Relaxed structures from a DFT study of Mn on Ru's site at the antiphase boundary on (112) in RuAl (Pm-3m)

They can include metastable forms and reference structures, such as a clean host or a free molecule. Learned potentials proposed many of the starting structures, and made any amorphous part.

A guest at one site (Al80MnRu79, net moment 2.7 μB), relaxed in r2SCAN:
160
Lattice="8.4377 0 0 0 10.334 0 0 -1.3438 24.4593" pbc="T T T"
Al 2.177 1.071 0.536
Al 6.261 1.071 0.536
Ru 2.055 3.639 0.606
Ru 6.383 3.639 0.606
Al 2.113 6.253 0.572
Al 6.324 6.253 0.572
Ru 2.114 8.842 0.574
Ru 6.324 8.842 0.574
Mn 0 1.965 1.792
Ru 4.219 1.962 1.793
Al 4.219 4.538 1.784
Al 0 4.619 1.789
Ru 0 7.131 1.793
Ru 4.219 7.13 1.792
Al 0 9.643 1.792
Al 4.219 9.722 1.796
Ru 2.056 0.284 2.98
Ru 6.381 0.284 2.98
Ru 2.115 5.416 3.012
Ru 6.323 5.416 3.012
Al 2.113 8.005 3.013
Al 6.324 8.005 3.013
Al 2.177 2.852 3.05
Al 6.26 2.852 3.05
Al 4.219 1.106 4.217
Ru 0 3.639 4.162
Al 0 6.257 4.229
Al 4.219 6.289 4.226
Ru 0 8.843 4.232
Ru 4.219 8.863 4.226
Al 0 1.074 4.308
Ru 4.219 3.711 4.258
Al 2.088 4.557 5.445
Al 6.35 4.557 5.445
Ru 2.111 7.142 5.448
Ru 6.327 7.142 5.448
Al 2.107 9.729 5.436
Al 6.33 9.729 5.436
Ru 2.114 1.973 5.454
Ru 6.323 1.973 5.454
Ru 0 0.247 6.688
Ru 4.219 0.252 6.655
Al 0 2.835 6.659
Al 4.219 2.828 6.682
Ru 0 5.425 6.663
Ru 4.219 5.42 6.655
Al 0 7.996 6.672
Al 4.219 8.001 6.669
Al 2.115 1.1 7.9
Al 6.323 1.1 7.9
Ru 2.109 3.697 7.876
Ru 6.329 3.697 7.876
Al 2.112 6.267 7.897
Al 6.326 6.267 7.897
Ru 2.109 8.862 7.874
Ru 6.329 8.862 7.874
Ru 0 1.97 9.123
Ru 4.219 1.971 9.132
Al 0 4.558 9.06
Al 4.219 4.56 9.058
Ru 0 7.134 9.124
Ru 4.219 7.138 9.126
Al 0 9.72 9.073
Al 4.219 9.727 9.057
Al 2.108 2.753 10.252
Al 6.33 2.753 10.252
Al 2.108 7.919 10.251
Al 6.329 7.919 10.251
Ru 2.111 0.171 10.459
Ru 6.327 0.171 10.459
Ru 2.11 5.338 10.459
Ru 6.328 5.338 10.459
Al 0 1.102 11.45
Al 4.219 1.101 11.457
Al 0 6.269 11.451
Al 4.219 6.269 11.453
Ru 0 3.69 11.556
Ru 4.219 3.691 11.554
Ru 0 8.855 11.556
Ru 4.219 8.857 11.553
Ru 2.11 4.062 12.838
Ru 6.328 4.062 12.838
Ru 2.11 9.229 12.839
Ru 6.328 9.229 12.839
Al 2.108 1.483 12.941
Al 6.33 1.483 12.941
Al 2.109 6.651 12.94
Al 6.329 6.651 12.94
Ru 0 2.414 13.935
Ru 4.219 2.414 13.933
Ru 0 7.582 13.935
Ru 4.219 7.582 13.934
Al 0 -0.166 14.139
Al 4.219 -0.167 14.14
Al 0 5.001 14.137
Al 4.219 5 14.14
Ru 2.109 0.613 15.267
Ru 6.329 0.613 15.267
Al 2.111 3.191 15.333
Al 6.327 3.191 15.333
Ru 2.109 5.78 15.266
Ru 6.329 5.78 15.266
Al 2.11 8.358 15.334
Al 6.328 8.358 15.334
Al 0 1.484 16.495
Al 4.219 1.486 16.489
Ru 0 4.057 16.513
Ru 4.219 4.057 16.517
Al 0 6.652 16.493
Al 4.219 6.652 16.492
Ru 0 9.223 16.515
Ru 4.219 9.223 16.518
Al 2.107 -0.253 17.719
Al 6.33 -0.253 17.719
Ru 2.111 2.325 17.733
Ru 6.327 2.325 17.733
Al 2.109 4.915 17.719
Al 6.329 4.915 17.719
Ru 2.11 7.491 17.733
Ru 6.327 7.491 17.733
Ru 0 0.609 18.947
Ru 4.219 0.61 18.937
Al 0 3.197 18.929
Al 4.219 3.192 18.945
Ru 0 5.778 18.943
Ru 4.219 5.777 18.943
Al 0 8.36 18.941
Al 4.219 8.36 18.944
Ru 2.107 -1.107 20.163
Ru 6.33 -1.107 20.163
Al 2.115 1.474 20.162
Al 6.323 1.474 20.162
Ru 2.11 4.061 20.164
Ru 6.328 4.061 20.164
Al 2.111 6.643 20.165
Al 6.327 6.643 20.165
Ru 0 2.354 21.349
Al 0 -0.24 21.392
Al 4.219 -0.234 21.368
Ru 4.219 2.349 21.382
Al 0 4.934 21.38
Al 4.219 4.928 21.382
Ru 0 7.51 21.374
Ru 4.219 7.514 21.38
Ru 2.115 0.621 22.591
Ru 6.323 0.621 22.591
Al 2.106 3.199 22.611
Al 6.332 3.199 22.611
Ru 2.111 5.785 22.595
Ru 6.327 5.785 22.595
Al 2.089 8.37 22.602
Al 6.349 8.37 22.602
Al 0 1.516 23.733
Ru 4.219 -1.124 23.784
Al 4.219 1.481 23.828
Ru 0 4.077 23.809
Ru 4.219 4.056 23.814
Al 4.219 6.634 23.816
Al 0 6.665 23.812
Ru 0 -1.053 23.878

A guest at one site (Al80MnRu79, net moment 2.6 μB), relaxed in r2SCAN:
160
Lattice="8.4377 0 0 0 10.334 0 0 -1.3438 24.4593" pbc="T T T"
Al 2.109 1.101 0.572
Al 6.329 1.101 0.572
Ru 2.11 3.684 0.577
Ru 6.328 3.684 0.577
Al 2.11 6.268 0.574
Al 6.328 6.268 0.574
Ru 2.11 8.852 0.576
Ru 6.328 8.852 0.576
Ru 0 1.96 1.794
Ru 4.219 1.961 1.793
Al 0 4.544 1.79
Al 4.219 4.545 1.788
Ru 0 7.129 1.792
Ru 4.219 7.129 1.792
Al 0 9.712 1.789
Al 4.219 9.712 1.788
Ru 2.11 0.237 3.009
Ru 6.328 0.237 3.009
Al 2.109 2.819 3.012
Al 6.329 2.819 3.012
Ru 2.11 5.402 3.01
Ru 6.328 5.402 3.01
Al 2.108 7.987 3.01
Al 6.329 7.987 3.01
Al 0 1.101 4.228
Al 4.219 1.101 4.227
Ru 0 3.682 4.228
Ru 4.219 3.682 4.224
Al 0 6.269 4.221
Al 4.219 6.268 4.223
Ru 0 8.851 4.226
Ru 4.219 8.85 4.223
Ru 2.109 1.964 5.448
Ru 6.328 1.964 5.448
Al 2.111 4.547 5.447
Al 6.326 4.547 5.447
Ru 2.109 7.132 5.443
Ru 6.328 7.132 5.443
Al 2.11 9.717 5.445
Al 6.328 9.717 5.445
Ru 0 5.414 6.645
Ru 4.219 5.418 6.648
Ru 0 0.246 6.659
Ru 4.219 0.249 6.657
Al 0 2.822 6.678
Al 4.219 2.829 6.67
Al 0 7.991 6.67
Al 4.219 7.993 6.667
Al 2.102 1.086 7.9
Al 6.336 1.086 7.9
Ru 2.106 3.68 7.879
Ru 6.332 3.68 7.879
Al 2.107 6.252 7.889
Al 6.331 6.252 7.889
Ru 2.109 8.85 7.871
Ru 6.329 8.85 7.871
Al 4.219 4.538 9.042
Al 0 4.561 9.035
Ru 4.219 1.942 9.114
Ru 0 7.119 9.123
Ru 4.219 7.116 9.114
Al 0 9.711 9.06
Al 4.219 9.701 9.055
Ru 0 1.97 9.18
Al 2.131 2.73 10.247
Al 6.307 2.73 10.247
Al 2.113 7.904 10.243
Al 6.324 7.904 10.243
Ru 2.117 0.151 10.449
Ru 6.321 0.151 10.449
Ru 2.107 5.311 10.445
Ru 6.331 5.311 10.445
Al 0 0.979 11.485
Al 4.219 1.069 11.455
Ru 4.219 3.662 11.533
Al 0 6.24 11.451
Al 4.219 6.236 11.451
Mn 0 3.622 11.598
Ru 0 8.799 11.556
Ru 4.219 8.823 11.553
Ru 2.114 4.112 12.831
Ru 6.324 4.112 12.831
Ru 2.108 9.247 12.84
Ru 6.329 9.247 12.84
Al 2.109 1.526 12.932
Al 6.329 1.526 12.932
Al 2.103 6.683 12.946
Al 6.335 6.683 12.946
Ru 0 2.414 13.925
Ru 4.219 2.428 13.933
Ru 4.219 7.592 13.946
Ru 0 7.597 13.958
Al 4.219 -0.157 14.138
Al 0 4.998 14.143
Al 4.219 5.007 14.142
Al 0 -0.164 14.152
Ru 2.112 0.63 15.262
Ru 6.325 0.63 15.262
Al 2.106 3.211 15.322
Al 6.332 3.211 15.322
Ru 2.108 5.801 15.276
Ru 6.33 5.801 15.276
Al 2.109 8.377 15.339
Al 6.328 8.377 15.339
Al 0 1.502 16.485
Al 4.219 1.499 16.493
Ru 0 4.071 16.52
Ru 4.219 4.069 16.516
Al 0 6.666 16.497
Al 4.219 6.665 16.498
Ru 0 9.24 16.526
Ru 4.219 9.237 16.519
Al 2.111 -0.236 17.719
Al 6.327 -0.236 17.719
Ru 2.108 2.34 17.729
Ru 6.329 2.34 17.729
Al 2.111 4.928 17.722
Al 6.327 4.928 17.722
Ru 2.109 7.507 17.739
Ru 6.329 7.507 17.739
Ru 0 0.624 18.942
Ru 4.219 0.621 18.945
Al 0 3.205 18.945
Al 4.219 3.203 18.943
Ru 0 5.791 18.946
Ru 4.219 5.788 18.946
Al 0 8.373 18.949
Al 4.219 8.371 18.945
Ru 2.11 -1.094 20.165
Ru 6.327 -1.094 20.165
Al 2.109 1.488 20.162
Al 6.329 1.488 20.162
Ru 2.11 4.072 20.165
Ru 6.328 4.072 20.165
Al 2.11 6.653 20.167
Al 6.328 6.653 20.167
Al 0 -0.233 21.379
Al 4.219 -0.232 21.381
Ru 0 2.35 21.38
Ru 4.219 2.351 21.38
Al 0 4.933 21.38
Al 4.219 4.935 21.381
Ru 0 7.517 21.381
Ru 4.219 7.518 21.381
Ru 2.109 0.626 22.597
Ru 6.329 0.626 22.597
Al 2.109 3.208 22.602
Al 6.328 3.208 22.602
Ru 2.109 5.792 22.598
Ru 6.329 5.792 22.598
Al 2.109 8.376 22.601
Al 6.328 8.376 22.601
Ru 0 -1.098 23.814
Ru 4.219 -1.099 23.814
Al 0 1.485 23.817
Al 4.219 1.485 23.816
Ru 0 4.069 23.815
Ru 4.219 4.068 23.814
Al 0 6.653 23.817
Al 4.219 6.652 23.816

A guest at one site (Al80MnRu79, net moment 3.1 μB), relaxed in r2SCAN:
160
Lattice="8.4377 0 0 0 10.334 0 0 -1.3438 24.4593" pbc="T T T"
Al 2.109 1.097 0.577
Al 6.328 1.098 0.57
Ru 2.109 3.684 0.571
Ru 6.328 3.682 0.578
Al 2.109 6.265 0.574
Al 6.328 6.264 0.572
Ru 2.109 8.847 0.576
Ru 6.328 8.847 0.576
Ru 4.221 1.956 1.791
Ru 8.435 1.956 1.791
Al 0.002 4.54 1.789
Al 4.217 4.54 1.789
Ru 4.22 7.122 1.792
Ru 8.436 7.122 1.792
Al 0.002 9.706 1.789
Al 4.217 9.706 1.789
Ru 2.109 0.23 3.012
Ru 6.328 0.231 3
Al 2.109 2.819 2.993
Al 6.328 2.814 3.013
Ru 2.109 5.399 3.01
Ru 6.328 5.397 3.008
Al 2.109 7.981 3.009
Al 6.328 7.982 3.011
Al 4.226 1.091 4.224
Al 8.431 1.091 4.224
Ru 0.001 3.674 4.223
Ru 4.218 3.674 4.223
Al 4.221 6.259 4.228
Al 8.436 6.259 4.228
Ru 0.002 8.84 4.223
Ru 4.217 8.84 4.223
Ru 2.109 1.966 5.412
Ru 6.328 1.962 5.447
Al 2.109 4.544 5.447
Al 6.328 4.539 5.448
Ru 2.109 7.122 5.442
Ru 6.328 7.124 5.445
Al 6.328 9.715 5.43
Al 2.109 9.705 5.458
Ru 4.222 0.236 6.653
Ru 8.435 0.236 6.653
Al 0.005 2.808 6.676
Al 4.214 2.808 6.676
Ru 4.221 5.397 6.659
Ru 8.436 5.397 6.659
Al 0.021 7.975 6.665
Al 4.198 7.975 6.665
Al 2.109 1.115 7.805
Ru 6.328 8.809 7.835
Al 6.328 1.068 7.897
Ru 2.109 3.678 7.876
Ru 6.328 3.65 7.882
Al 2.109 6.249 7.887
Al 6.328 6.222 7.896
Ru 2.109 8.875 7.95
Al 4.301 9.666 9.012
Al 8.356 9.666 9.012
Al 4.223 4.52 9.06
Al 8.433 4.52 9.06
Ru 4.223 7.1 9.121
Ru 8.434 7.1 9.121
Ru 0.041 1.899 9.165
Ru 4.178 1.899 9.165
Al 6.328 2.721 10.25
Al 2.109 2.802 10.247
Al 6.328 7.893 10.238
Mn 2.109 0.079 10.324
Al 2.109 7.816 10.268
Ru 6.328 0.146 10.451
Ru 2.109 5.319 10.454
Ru 6.328 5.309 10.458
Al 4.239 1.08 11.508
Al 8.417 1.08 11.508
Al 0.002 6.243 11.46
Al 4.217 6.243 11.46
Ru 0.01 8.869 11.501
Ru 4.208 8.869 11.501
Ru -0.001 3.662 11.562
Ru 4.22 3.662 11.562
Ru 6.328 4.085 12.845
Ru 6.328 9.256 12.824
Ru 2.109 9.357 12.782
Ru 2.109 4.095 12.853
Al 2.109 6.704 12.939
Al 6.328 6.676 12.941
Al 6.328 1.516 12.974
Al 2.109 1.564 13.011
Ru 0.001 7.615 13.917
Ru 4.218 7.615 13.917
Ru 4.226 2.44 13.964
Ru 8.431 2.44 13.964
Al -0.001 5.026 14.143
Al 4.219 5.026 14.143
Al 4.221 -0.147 14.151
Al 8.436 -0.147 14.151
Ru 2.109 0.644 15.289
Ru 6.328 0.634 15.282
Al 6.328 3.22 15.35
Ru 2.109 5.815 15.261
Ru 6.328 5.809 15.264
Al 2.109 8.398 15.303
Al 6.328 8.384 15.33
Al 2.109 3.226 15.353
Al 4.221 1.508 16.508
Al 8.435 1.508 16.508
Ru 0 4.084 16.523
Ru 4.219 4.084 16.523
Al 0 6.679 16.488
Al 4.219 6.679 16.488
Ru 0.002 9.242 16.518
Ru 4.217 9.242 16.518
Al 2.109 -0.233 17.729
Al 6.328 -0.235 17.726
Ru 2.109 2.346 17.744
Ru 6.328 2.346 17.743
Al 2.109 4.939 17.721
Al 6.328 4.937 17.722
Ru 2.109 7.515 17.725
Ru 6.328 7.511 17.734
Ru 4.22 0.624 18.95
Ru 8.437 0.624 18.95
Al 0 3.21 18.948
Al 4.218 3.21 18.948
Ru 0 5.795 18.945
Ru 4.219 5.795 18.945
Al 0.001 8.375 18.946
Al 4.218 8.375 18.946
Ru 2.109 -1.094 20.168
Ru 6.328 -1.094 20.168
Al 2.109 1.489 20.169
Al 6.328 1.489 20.169
Ru 2.109 4.078 20.166
Ru 6.328 4.076 20.167
Al 2.109 6.659 20.16
Al 6.328 6.657 20.165
Al 0 -0.232 21.383
Al 4.219 -0.232 21.383
Ru 0 2.353 21.382
Ru 4.219 2.353 21.382
Al 0 4.936 21.38
Al 4.219 4.936 21.38
Ru 0 7.519 21.382
Ru 4.218 7.519 21.382
Ru 2.109 0.626 22.601
Ru 6.328 0.626 22.599
Al 2.109 3.21 22.599
Al 6.328 3.209 22.602
Ru 2.109 5.793 22.597
Ru 6.328 5.793 22.598
Al 2.109 8.375 22.603
Al 6.328 8.376 22.603
Ru 0.001 -1.1 23.816
Ru 4.218 -1.1 23.816
Al 4.22 1.483 23.817
Al 8.436 1.483 23.817
Ru 0 4.067 23.814
Ru 4.219 4.067 23.814
Al 0 6.65 23.817
Al 4.219 6.65 23.817

A guest at one site (Al80MnRu79, net moment 2.9 μB), relaxed in r2SCAN:
160
Lattice="8.4377 0 0 0 10.334 0 0 -1.3438 24.4593" pbc="T T T"
Al 2.108 1.099 0.574
Al 6.33 1.099 0.574
Ru 2.112 3.683 0.575
Ru 6.326 3.683 0.575
Al 2.108 6.267 0.574
Al 6.33 6.267 0.574
Ru 2.111 8.849 0.577
Ru 6.327 8.849 0.577
Ru 0 1.962 1.795
Ru 4.219 1.962 1.784
Al 4.219 4.545 1.792
Al 0 4.553 1.77
Ru 0 7.132 1.794
Ru 4.219 7.128 1.794
Al 0 9.713 1.79
Al 4.219 9.713 1.791
Ru 2.108 0.237 3.009
Ru 6.33 0.237 3.009
Al 2.116 2.819 3.009
Al 6.322 2.819 3.009
Ru 2.109 5.405 3.01
Ru 6.329 5.405 3.01
Al 2.11 7.988 3.016
Al 6.328 7.988 3.016
Al 0 1.107 4.238
Al 4.219 1.108 4.214
Ru 0 3.701 4.187
Ru 4.219 3.689 4.228
Al 0 6.281 4.23
Al 4.219 6.268 4.235
Ru 0 8.857 4.225
Ru 4.219 8.854 4.228
Ru 2.116 1.967 5.441
Ru 6.322 1.967 5.441
Ru 2.112 7.132 5.45
Ru 6.326 7.132 5.45
Al 2.089 9.717 5.448
Al 6.349 9.717 5.448
Al 2.107 4.547 5.456
Al 6.331 4.547 5.456
Ru 4.219 0.228 6.626
Al 0 2.872 6.564
Ru 0 0.31 6.73
Al 4.219 2.823 6.677
Ru 0 5.426 6.659
Ru 4.219 5.396 6.668
Al 0 8.009 6.666
Al 4.219 7.978 6.673
Al 2.181 1.056 7.86
Al 6.256 1.056 7.86
Ru 2.05 3.631 7.916
Ru 6.388 3.631 7.916
Al 2.113 6.242 7.899
Al 6.325 6.242 7.899
Ru 2.109 8.844 7.876
Ru 6.329 8.844 7.876
Al 4.219 9.709 9.043
Mn 0 1.975 9.063
Ru 4.219 1.954 9.125
Al 4.219 4.539 9.055
Al 0 4.624 9.063
Ru 0 7.129 9.13
Ru 4.219 7.12 9.126
Al 0 9.651 9.058
Al 2.157 2.754 10.299
Al 6.281 2.754 10.299
Al 2.116 7.915 10.253
Al 6.322 7.915 10.253
Ru 2.077 0.197 10.425
Ru 6.361 0.197 10.425
Ru 2.107 5.33 10.462
Ru 6.33 5.33 10.462
Al 0 1.056 11.521
Al 4.219 1.092 11.452
Ru 0 3.628 11.495
Al 0 6.24 11.461
Al 4.219 6.276 11.452
Ru 0 8.837 11.546
Ru 4.219 8.874 11.539
Ru 4.219 3.701 11.568
Ru 2.096 4.075 12.846
Ru 6.342 4.075 12.846
Ru 2.108 9.251 12.827
Ru 6.33 9.251 12.827
Al 2.109 6.664 12.938
Al 6.329 6.664 12.938
Al 2.118 1.502 12.953
Al 6.32 1.502 12.953
Ru 0 2.417 13.931
Ru 4.219 2.425 13.942
Ru 0 7.586 13.931
Ru 4.219 7.596 13.925
Al 4.219 -0.158 14.14
Al 0 5.001 14.146
Al 4.219 5.011 14.139
Al 0 -0.167 14.152
Ru 2.111 0.623 15.271
Ru 6.327 0.623 15.271
Al 2.107 3.201 15.338
Al 6.331 3.201 15.338
Ru 2.11 5.792 15.265
Ru 6.328 5.792 15.265
Al 2.109 8.37 15.329
Al 6.328 8.37 15.329
Al 0 1.494 16.495
Al 4.219 1.493 16.499
Ru 0 4.066 16.52
Ru 4.219 4.065 16.517
Al 0 6.66 16.494
Al 4.219 6.661 16.491
Ru 0 9.23 16.52
Ru 4.219 9.23 16.516
Al 2.11 -0.245 17.722
Al 6.327 -0.245 17.722
Ru 2.109 2.333 17.736
Ru 6.329 2.333 17.736
Al 2.11 4.923 17.72
Al 6.327 4.923 17.72
Ru 2.11 7.5 17.732
Ru 6.328 7.5 17.732
Ru 0 0.615 18.945
Ru 4.219 0.615 18.947
Al 0 3.198 18.946
Al 4.219 3.198 18.944
Ru 0 5.783 18.945
Ru 4.219 5.783 18.945
Al 0 8.365 18.946
Al 4.219 8.365 18.945
Ru 2.11 -1.1 20.166
Ru 6.328 -1.1 20.166
Al 2.109 1.482 20.165
Al 6.329 1.482 20.165
Ru 2.11 4.068 20.165
Ru 6.328 4.068 20.165
Al 2.109 6.649 20.164
Al 6.328 6.649 20.164
Al 0 -0.237 21.38
Al 4.219 -0.237 21.382
Ru 0 2.347 21.382
Ru 4.219 2.347 21.379
Al 0 4.931 21.377
Al 4.219 4.93 21.381
Ru 0 7.514 21.381
Ru 4.219 7.514 21.381
Ru 2.109 0.622 22.598
Ru 6.329 0.622 22.598
Al 2.111 3.206 22.6
Al 6.327 3.206 22.6
Ru 2.109 5.79 22.598
Ru 6.328 5.79 22.598
Al 2.109 8.372 22.602
Al 6.328 8.372 22.602
Ru 0 -1.101 23.815
Ru 4.219 -1.102 23.815
Al 0 1.483 23.818
Al 4.219 1.483 23.812
Ru 0 4.068 23.81
Ru 4.219 4.067 23.816
Al 4.219 6.649 23.817
Al 0 6.651 23.817

A guest at one site (Al80MnRu79, net moment 2.8 μB), relaxed in r2SCAN:
160
Lattice="8.4377 0 0 0 10.334 0 0 -1.3438 24.4593" pbc="T T T"
Al 2.109 1.029 0.576
Al 6.328 1.109 0.58
Mn 2.109 3.685 0.576
Ru 6.328 3.684 0.576
Al 2.109 6.34 0.573
Al 6.328 6.259 0.568
Ru 2.109 8.851 0.576
Ru 6.328 8.851 0.576
Ru 0.054 2.007 1.763
Ru 4.165 2.007 1.763
Al 4.287 4.576 1.829
Al 8.369 4.576 1.829
Ru 4.224 7.139 1.794
Ru 8.433 7.139 1.794
Al 4.222 9.728 1.792
Al 8.434 9.728 1.792
Ru 2.109 5.358 2.946
Ru 2.109 0.229 3.017
Ru 6.328 0.248 3.01
Al 6.328 2.824 3.001
Ru 6.328 5.429 3.042
Al 2.109 7.974 3.015
Al 6.328 8.005 3.011
Al 2.109 2.79 3.095
Al 0.002 1.11 4.216
Al 4.216 1.11 4.216
Ru 4.224 3.687 4.233
Ru 8.432 3.687 4.233
Al 0.021 6.273 4.225
Al 4.198 6.273 4.225
Ru 4.22 8.856 4.228
Ru 8.436 8.856 4.228
Ru 6.328 1.967 5.445
Al 2.109 4.557 5.434
Ru 6.328 7.136 5.447
Al 2.109 9.717 5.447
Al 6.328 9.723 5.443
Ru 2.109 1.961 5.48
Al 6.328 4.551 5.458
Ru 2.109 7.141 5.454
Ru 0 0.261 6.657
Ru 4.219 0.261 6.657
Al 4.225 2.839 6.674
Al 8.431 2.839 6.674
Ru 0.002 5.429 6.659
Ru 4.217 5.429 6.659
Al 4.22 8.005 6.671
Al 8.436 8.005 6.671
Al 2.109 1.092 7.915
Al 6.328 1.1 7.898
Ru 2.109 3.695 7.871
Ru 6.328 3.695 7.882
Al 2.109 6.265 7.902
Al 6.328 6.266 7.899
Ru 2.109 8.86 7.874
Ru 6.328 8.862 7.874
Ru 4.22 1.973 9.126
Ru 8.436 1.973 9.126
Al 0.002 4.562 9.058
Al 4.217 4.562 9.058
Ru -0.001 7.141 9.126
Ru 4.22 7.141 9.126
Al 0.001 9.728 9.057
Al 4.218 9.728 9.057
Al 2.109 2.754 10.251
Al 6.328 2.752 10.256
Al 2.109 7.92 10.252
Al 6.328 7.919 10.253
Ru 2.109 0.171 10.459
Ru 6.328 0.171 10.456
Ru 2.109 5.339 10.459
Ru 6.328 5.338 10.457
Al 0 1.103 11.452
Al 4.219 1.103 11.452
Al 4.22 6.27 11.451
Al 8.437 6.27 11.451
Ru 0.001 3.691 11.554
Ru 4.218 3.691 11.554
Ru 0 8.858 11.554
Ru 4.219 8.858 11.554
Ru 2.109 4.06 12.838
Ru 6.328 4.06 12.837
Ru 2.109 9.228 12.839
Ru 6.328 9.228 12.837
Al 2.109 1.482 12.939
Al 6.328 1.481 12.94
Al 2.109 6.649 12.937
Al 6.328 6.648 12.94
Ru 0 2.413 13.934
Ru 4.219 2.413 13.934
Ru 0 7.58 13.933
Ru 4.219 7.58 13.933
Al 0 -0.168 14.139
Al 4.219 -0.168 14.139
Al 4.22 4.999 14.138
Al 8.437 4.999 14.138
Ru 2.109 0.613 15.265
Ru 6.328 0.612 15.266
Al 2.109 3.19 15.334
Al 6.328 3.191 15.33
Ru 2.109 5.781 15.263
Ru 6.328 5.78 15.267
Al 2.109 8.357 15.333
Al 6.328 8.357 15.332
Al 0.001 1.483 16.493
Al 4.218 1.483 16.493
Ru 4.22 4.055 16.516
Ru 8.436 4.055 16.516
Al 0.001 6.651 16.493
Al 4.218 6.651 16.493
Ru 4.22 9.221 16.516
Ru 8.436 9.221 16.516
Al 2.109 -0.253 17.716
Al 6.328 -0.251 17.719
Ru 2.109 2.323 17.736
Ru 6.328 2.326 17.727
Al 2.109 4.919 17.704
Al 6.328 4.915 17.72
Ru 2.109 7.493 17.733
Ru 6.328 7.492 17.733
Ru 0.002 0.607 18.942
Ru 4.217 0.607 18.942
Al 4.224 3.189 18.942
Al 8.432 3.189 18.942
Ru 0 5.775 18.944
Ru 4.219 5.775 18.944
Al 4.22 8.358 18.945
Al 8.436 8.358 18.945
Ru 2.109 4.075 20.133
Ru 2.109 -1.104 20.158
Ru 6.328 -1.1 20.164
Al 2.109 1.478 20.177
Al 6.328 1.483 20.152
Ru 6.328 4.07 20.166
Al 6.328 6.646 20.167
Al 2.109 6.652 20.164
Al 0.021 -0.241 21.381
Al 4.198 -0.241 21.381
Ru 4.224 2.344 21.373
Ru 8.432 2.344 21.373
Al 0.003 4.922 21.391
Al 4.216 4.922 21.391
Ru 4.22 7.508 21.378
Ru 8.436 7.508 21.378
Al 2.109 3.237 22.517
Ru 6.328 0.598 22.567
Al 6.328 3.203 22.612
Ru 2.109 5.798 22.592
Ru 6.328 5.779 22.597
Al 2.109 8.386 22.597
Al 6.328 8.356 22.601
Ru 2.109 0.669 22.662
Ru 4.223 -1.11 23.813
Ru 8.433 -1.11 23.813
Al 4.287 1.453 23.778
Al 8.37 1.453 23.778
Ru 0.054 4.021 23.845
Ru 4.165 4.021 23.845
Al 4.223 6.635 23.815
Al 8.434 6.635 23.815
